Relaxed structures from a DFT study of these cases:
- the reaction Hf(CF3COO)2* + CF3COOH(g) → Hf(CF3COO)3* + H* (on O) at a top Hf atom (originally bonded to 5 O) on bare amorphous HfO2
- a top Hf atom (originally bonded to 5 O) carrying 2 CF3COO (the surface has 2 H on its O atoms) on bare amorphous HfO2
- a top Hf atom (originally bonded to 5 O) carrying 3 CF3COO (the surface has 3 H on its O atoms) on bare amorphous HfO2

They can include metastable forms and reference structures, such as a clean host or a free molecule. Learned potentials proposed many of the starting structures, and made any amorphous part.

A slab (C6F9H9Hf28O65), relaxed in r2SCAN+rVV10 with the first 49 atoms held:
117
Lattice="11.0452 0 0 -0.3012 10.8186 0 0 0 30" pbc="T T F"
H 3.936 6.808 6
O 4.147 7.473 6.655
H 0.503 1.544 7.021
H 2.618 3.776 7.005
O 1.034 0.885 7.479
O 1.971 3.436 7.627
H 6.892 8.544 7.691
O 1.544 9.102 7.87
O 9.528 8.735 8.066
Hf 3.057 7.979 8.209
H 4.377 10.627 8.22
O 2.018 6.307 8.3
O 4.565 9.685 8.312
O 6.901 8.257 8.61
Hf -0.088 9.996 8.559
O 10.165 4.413 8.75
Hf 2.333 1.742 8.914
O 4.261 1.958 8.916
Hf 1.026 4.792 8.981
H 6.879 6.044 8.958
O 9.872 0.572 9.287
O 6.962 5.309 9.578
O 7.571 2.533 9.751
Hf 8.725 8.243 9.782
O 1.72 0.124 9.932
Hf 5.617 9.168 10.042
O 1.548 3.061 10.13
Hf 8.717 4.309 10.109
O 3.958 7.954 10.117
Hf 5.618 2.347 10.356
O 9.403 6.454 10.389
O 10.53 9.066 10.431
O 5.564 0.263 10.567
Hf 8.797 1.012 10.78
O 7.66 9.826 10.836
O 0.983 5.385 10.872
O 5.046 4.194 10.951
O 6.887 7.56 10.973
O 9.74 2.813 11.216
Hf 6.206 5.764 11.69
O 1.466 8.172 11.661
Hf 0.733 10.249 11.7
Hf -0.152 6.857 11.828
Hf 0.517 3.438 11.92
O 7.726 4.499 11.956
O 4.279 2.079 12.061
O 6.846 1.814 12.203
Hf 3.387 7.977 12.179
O 5.192 9.052 12.168
O 9.952 0.163 12.258
O 1.001 1.477 12.343
O 4.173 6.155 12.328
O 10.333 5.098 12.625
O 2.813 10.199 12.595
Hf 5.222 0.315 12.656
Hf 7.44 8.704 12.748
Hf 3.977 3.945 12.761
O 9.45 8.066 12.838
O 2.024 4.115 13.132
O 6.804 6.885 13.413
Hf 7.465 3.149 13.624
O 5.735 4.419 13.647
O 6.725 10.441 13.553
O 0.469 9.871 13.734
Hf 10.716 1.046 13.969
O 10.952 3.115 14.142
O 0.505 6.933 14.192
O 8.748 1.673 14.35
O 3.115 8.051 14.324
O 4.55 0.144 14.572
O 3.766 2.835 14.611
Hf 10.284 5.169 14.599
O 8.306 4.706 14.698
H 4.035 7.971 14.691
Hf 2.302 10.322 14.703
Hf 10.21 8.554 14.901
O 8.019 8.728 14.892
O 1.52 1.206 15.039
O 6.296 2.417 15.114
Hf 1.864 3.257 15.076
O 3.386 5.261 15.282
Hf 7.416 6.607 15.299
Hf 7.704 10.789 15.256
O 9.723 10.526 15.41
O 9.412 6.738 15.583
O 5.408 7.867 15.669
Hf 5.073 4.149 15.757
O 0.815 4.915 15.787
Hf 2.006 6.592 15.834
O 1.278 8.864 15.912
Hf 5.119 1.179 16.278
O 6.307 5.498 16.439
O 3.345 0.085 16.731
O 6.729 0.153 16.712
C 4.855 7.733 16.792
H 1.212 9.134 16.834
O 3.638 7.566 17.014
O 4.804 2.868 17.22
O 2.077 3.111 17.174
O 10.073 8.536 17.196
H 2.73 0.5 17.349
O 0.601 6.956 17.522
F 7.082 7.862 17.624
O 2.548 5.234 17.8
C 10.649 7.642 17.853
C 2.398 4.027 18.002
C 5.77 7.841 18.037
F 5.541 8.982 18.681
F 5.615 6.837 18.875
F 9.194 6.231 19.011
C 10.027 7.27 19.218
F 2.793 2.214 19.515
C 2.588 3.538 19.456
F 9.32 8.275 19.733
F 3.606 4.151 20.047
F 1.467 3.808 20.148
F -0.094 6.899 20.099

A slab (C6F9H9Hf28O65), relaxed in r2SCAN+rVV10 with the first 49 atoms held:
117
Lattice="11.0452 0 0 -0.3012 10.8186 0 0 0 30" pbc="T T F"
H 3.936 6.808 6
O 4.147 7.473 6.655
H 0.503 1.544 7.021
H 2.618 3.776 7.005
O 1.034 0.885 7.479
O 1.971 3.436 7.627
H 6.892 8.544 7.691
O 1.544 9.102 7.87
O 9.528 8.735 8.066
Hf 3.057 7.979 8.209
H 4.377 10.627 8.22
O 2.018 6.307 8.3
O 4.565 9.685 8.312
O 6.901 8.257 8.61
Hf -0.088 9.996 8.559
O 10.165 4.413 8.75
Hf 2.333 1.742 8.914
O 4.261 1.958 8.916
Hf 1.026 4.792 8.981
H 6.879 6.044 8.958
O 9.872 0.572 9.287
O 6.962 5.309 9.578
O 7.571 2.533 9.751
Hf 8.725 8.243 9.782
O 1.72 0.124 9.932
Hf 5.617 9.168 10.042
O 1.548 3.061 10.13
Hf 8.717 4.309 10.109
O 3.958 7.954 10.117
Hf 5.618 2.347 10.356
O 9.403 6.454 10.389
O 10.53 9.066 10.431
O 5.564 0.263 10.567
Hf 8.797 1.012 10.78
O 7.66 9.826 10.836
O 0.983 5.385 10.872
O 5.046 4.194 10.951
O 6.887 7.56 10.973
O 9.74 2.813 11.216
Hf 6.206 5.764 11.69
O 1.466 8.172 11.661
Hf 0.733 10.249 11.7
Hf -0.152 6.857 11.828
Hf 0.517 3.438 11.92
O 7.726 4.499 11.956
O 4.279 2.079 12.061
O 6.846 1.814 12.203
Hf 3.387 7.977 12.179
O 5.192 9.052 12.168
O 10.157 0.336 12.203
O 1.33 1.464 12.346
O 4.217 6.129 12.344
H 2.307 1.556 12.396
O 2.771 10.21 12.526
Hf 5.26 0.345 12.684
O 10.385 5.058 12.681
O 9.394 8.131 12.744
Hf 7.343 8.66 12.752
Hf 4.081 3.998 12.866
O 2.131 3.892 13.067
O 6.8 6.799 13.409
O 6.78 10.454 13.443
Hf 7.5 3.106 13.655
O 0.424 9.852 13.713
O 5.803 4.262 13.888
O 0.383 6.927 14.044
Hf 10.737 0.966 14.081
O -0.02 3.021 14.075
O 2.86 8.105 14.183
O 8.867 1.711 14.366
O 4.178 10.817 14.512
O 8.348 4.694 14.714
Hf 10.324 5.164 14.724
Hf 10.074 8.548 14.693
Hf 2.31 10.064 14.698
O 3.86 2.776 14.766
O 7.921 8.72 14.826
O 6.457 1.795 14.886
Hf 1.913 3.08 15.027
O 3.554 5.388 14.973
O 1.522 1.078 15.072
Hf 7.873 0.071 15.213
Hf 7.392 6.567 15.309
O 9.62 10.464 15.425
O 1.123 4.871 15.455
Hf 2.113 6.678 15.47
O 9.404 6.851 15.589
O 5.456 7.745 15.655
O 0.97 8.745 15.935
Hf 4.927 4.251 15.995
Hf 5.1 1.032 16.218
O 6.382 5.419 16.509
C 4.811 7.694 16.717
O 3.077 10.634 16.676
O 6.339 10.743 16.715
O 3.569 7.532 16.859
H 0.91 8.794 16.897
O 10.259 5 17.108
O 5.072 2.694 17.201
O 2.116 3.003 17.179
O 0.864 6.555 17.334
H 2.496 10.785 17.426
O 3.473 4.728 17.623
C -0.136 5.863 17.714
F 6.943 7.875 17.76
C 2.647 3.855 17.942
C 5.609 7.829 18.043
F 5.287 8.947 18.687
F 5.397 6.804 18.855
F 9.671 7.445 18.896
C 10.369 6.299 19.098
C 2.225 3.755 19.423
F 0.887 3.779 19.522
F 9.549 5.407 19.633
F 2.655 2.586 19.916
F 0.3 6.569 19.966
F 2.726 4.74 20.15

A slab (C6F9H9Hf28O65), relaxed in r2SCAN+rVV10 with the first 49 atoms held:
117
Lattice="11.0452 0 0 -0.3012 10.8186 0 0 0 30" pbc="T T F"
H 3.936 6.808 6
O 4.147 7.473 6.655
H 0.503 1.544 7.021
H 2.618 3.776 7.005
O 1.034 0.885 7.479
O 1.971 3.436 7.627
H 6.892 8.544 7.691
O 1.544 9.102 7.87
O 9.528 8.735 8.066
Hf 3.057 7.979 8.209
H 4.377 10.627 8.22
O 2.018 6.307 8.3
O 4.565 9.685 8.312
O 6.901 8.257 8.61
Hf -0.088 9.996 8.559
O 10.165 4.413 8.75
Hf 2.333 1.742 8.914
O 4.261 1.958 8.916
Hf 1.026 4.792 8.981
H 6.879 6.044 8.958
O 9.872 0.572 9.287
O 6.962 5.309 9.578
O 7.571 2.533 9.751
Hf 8.725 8.243 9.782
O 1.72 0.124 9.932
Hf 5.617 9.168 10.042
O 1.548 3.061 10.13
Hf 8.717 4.309 10.109
O 3.958 7.954 10.117
Hf 5.618 2.347 10.356
O 9.403 6.454 10.389
O 10.53 9.066 10.431
O 5.564 0.263 10.567
Hf 8.797 1.012 10.78
O 7.66 9.826 10.836
O 0.983 5.385 10.872
O 5.046 4.194 10.951
O 6.887 7.56 10.973
O 9.74 2.813 11.216
Hf 6.206 5.764 11.69
O 1.466 8.172 11.661
Hf 0.733 10.249 11.7
Hf -0.152 6.857 11.828
Hf 0.517 3.438 11.92
O 7.726 4.499 11.956
O 4.279 2.079 12.061
O 6.846 1.814 12.203
Hf 3.387 7.977 12.179
O 5.192 9.052 12.168
O 9.957 0.165 12.273
O 4.173 6.154 12.342
O 1.005 1.469 12.375
O 2.823 10.157 12.616
Hf 5.197 0.327 12.656
O 10.355 5.052 12.659
O 9.371 8.137 12.716
Hf 7.35 8.724 12.735
Hf 4.019 3.949 12.769
O 2.077 4.026 13.097
O 6.77 6.891 13.417
Hf 7.524 3.17 13.608
O 6.667 10.475 13.567
O 5.792 4.408 13.65
O 0.495 9.875 13.725
O 0.338 6.991 13.935
Hf 10.729 1.034 13.992
O -0.072 3.097 14.206
O 8.774 1.666 14.342
O 3.142 8.076 14.403
O 4.482 0.226 14.561
O 8.361 4.793 14.646
Hf 10.141 8.552 14.625
O 3.815 2.92 14.66
Hf 10.376 5.235 14.686
H 4.077 7.981 14.734
O 7.984 8.757 14.809
Hf 2.305 10.229 14.753
Hf 1.89 3.146 15.028
O 1.536 1.121 15.081
O 6.362 2.41 15.124
Hf 7.693 10.811 15.241
Hf 7.474 6.622 15.287
O 1.204 5.015 15.43
O 3.763 5.519 15.367
O 9.714 10.47 15.425
O 9.462 6.902 15.611
O 5.484 7.903 15.748
Hf 5.222 4.192 15.785
O 1.138 8.717 15.947
Hf 2.262 6.592 15.989
Hf 5.119 1.202 16.266
O 6.472 5.505 16.507
O 6.713 0.147 16.698
O 3.126 10.762 16.735
C 4.987 7.816 16.897
H 0.928 8.915 16.869
O 10.23 4.87 17.017
O 2.049 3.137 17.14
O 4.825 2.888 17.221
O 3.774 7.688 17.183
O 0.56 6.622 17.413
H 2.865 0.108 17.499
F 7.25 7.938 17.624
C 10.761 5.731 17.735
O 2.697 5.204 17.781
C 2.508 3.989 17.955
C 5.96 7.909 18.098
F 5.761 9.034 18.776
F 5.845 6.888 18.924
C 10.267 5.811 19.199
F 9.232 6.677 19.238
F 2.959 2.13 19.392
C 2.767 3.455 19.383
F 9.842 4.633 19.645
F 3.806 4.045 19.953
F 0.169 6.266 20.019
F 1.67 3.711 20.121

A slab (C6F9H9Hf28O65), relaxed in r2SCAN+rVV10 with the first 49 atoms held:
117
Lattice="11.0452 0 0 -0.3012 10.8186 0 0 0 30" pbc="T T F"
H 3.936 6.808 6
O 4.147 7.473 6.655
H 0.503 1.544 7.021
H 2.618 3.776 7.005
O 1.034 0.885 7.479
O 1.971 3.436 7.627
H 6.892 8.544 7.691
O 1.544 9.102 7.87
O 9.528 8.735 8.066
Hf 3.057 7.979 8.209
H 4.377 10.627 8.22
O 2.018 6.307 8.3
O 4.565 9.685 8.312
O 6.901 8.257 8.61
Hf -0.088 9.996 8.559
O 10.165 4.413 8.75
Hf 2.333 1.742 8.914
O 4.261 1.958 8.916
Hf 1.026 4.792 8.981
H 6.879 6.044 8.958
O 9.872 0.572 9.287
O 6.962 5.309 9.578
O 7.571 2.533 9.751
Hf 8.725 8.243 9.782
O 1.72 0.124 9.932
Hf 5.617 9.168 10.042
O 1.548 3.061 10.13
Hf 8.717 4.309 10.109
O 3.958 7.954 10.117
Hf 5.618 2.347 10.356
O 9.403 6.454 10.389
O 10.53 9.066 10.431
O 5.564 0.263 10.567
Hf 8.797 1.012 10.78
O 7.66 9.826 10.836
O 0.983 5.385 10.872
O 5.046 4.194 10.951
O 6.887 7.56 10.973
O 9.74 2.813 11.216
Hf 6.206 5.764 11.69
O 1.466 8.172 11.661
Hf 0.733 10.249 11.7
Hf -0.152 6.857 11.828
Hf 0.517 3.438 11.92
O 7.726 4.499 11.956
O 4.279 2.079 12.061
O 6.846 1.814 12.203
Hf 3.387 7.977 12.179
O 5.192 9.052 12.168
O 9.955 0.164 12.273
O 4.173 6.153 12.341
O 1.005 1.468 12.375
O 2.822 10.158 12.616
Hf 5.196 0.327 12.655
O 10.354 5.052 12.658
O 9.371 8.136 12.718
Hf 7.351 8.724 12.735
Hf 4.019 3.95 12.771
O 2.078 4.024 13.096
O 6.768 6.892 13.418
Hf 7.525 3.17 13.608
O 6.668 10.475 13.567
O 5.793 4.407 13.651
O 0.495 9.874 13.725
O 0.34 6.99 13.937
Hf 10.728 1.032 13.991
O -0.072 3.095 14.202
O 8.774 1.667 14.344
O 3.145 8.077 14.401
O 4.483 0.221 14.562
O 8.361 4.794 14.645
Hf 10.142 8.551 14.627
O 3.813 2.916 14.661
Hf 10.375 5.234 14.685
H 4.079 7.984 14.733
O 7.984 8.757 14.81
Hf 2.304 10.227 14.754
Hf 1.888 3.141 15.026
O 1.533 1.119 15.081
O 6.362 2.41 15.123
Hf 7.692 10.812 15.242
O 3.764 5.518 15.348
Hf 7.474 6.622 15.287
O 1.204 5.012 15.427
O 9.713 10.469 15.426
O 9.463 6.901 15.614
O 5.483 7.906 15.746
Hf 5.22 4.193 15.783
O 1.134 8.712 15.947
Hf 2.263 6.586 15.982
Hf 5.117 1.203 16.264
O 6.469 5.509 16.507
O 6.711 0.147 16.698
O 3.121 10.77 16.736
C 4.984 7.816 16.894
H 0.931 8.91 16.871
O 10.23 4.858 17.007
O 2.047 3.134 17.138
O 4.823 2.89 17.22
O 3.771 7.686 17.177
O 0.565 6.603 17.419
H 2.855 0.129 17.493
F 7.245 7.945 17.625
C 10.761 5.715 17.732
O 2.715 5.2 17.765
C 2.518 3.987 17.947
C 5.955 7.912 18.097
F 5.75 9.037 18.774
F 5.84 6.891 18.923
C 10.252 5.783 19.191
F 9.171 6.59 19.214
F 2.959 2.133 19.395
C 2.781 3.46 19.375
F 9.887 4.587 19.643
F 3.828 4.044 19.935
F 0.119 6.295 20.017
F 1.689 3.733 20.117
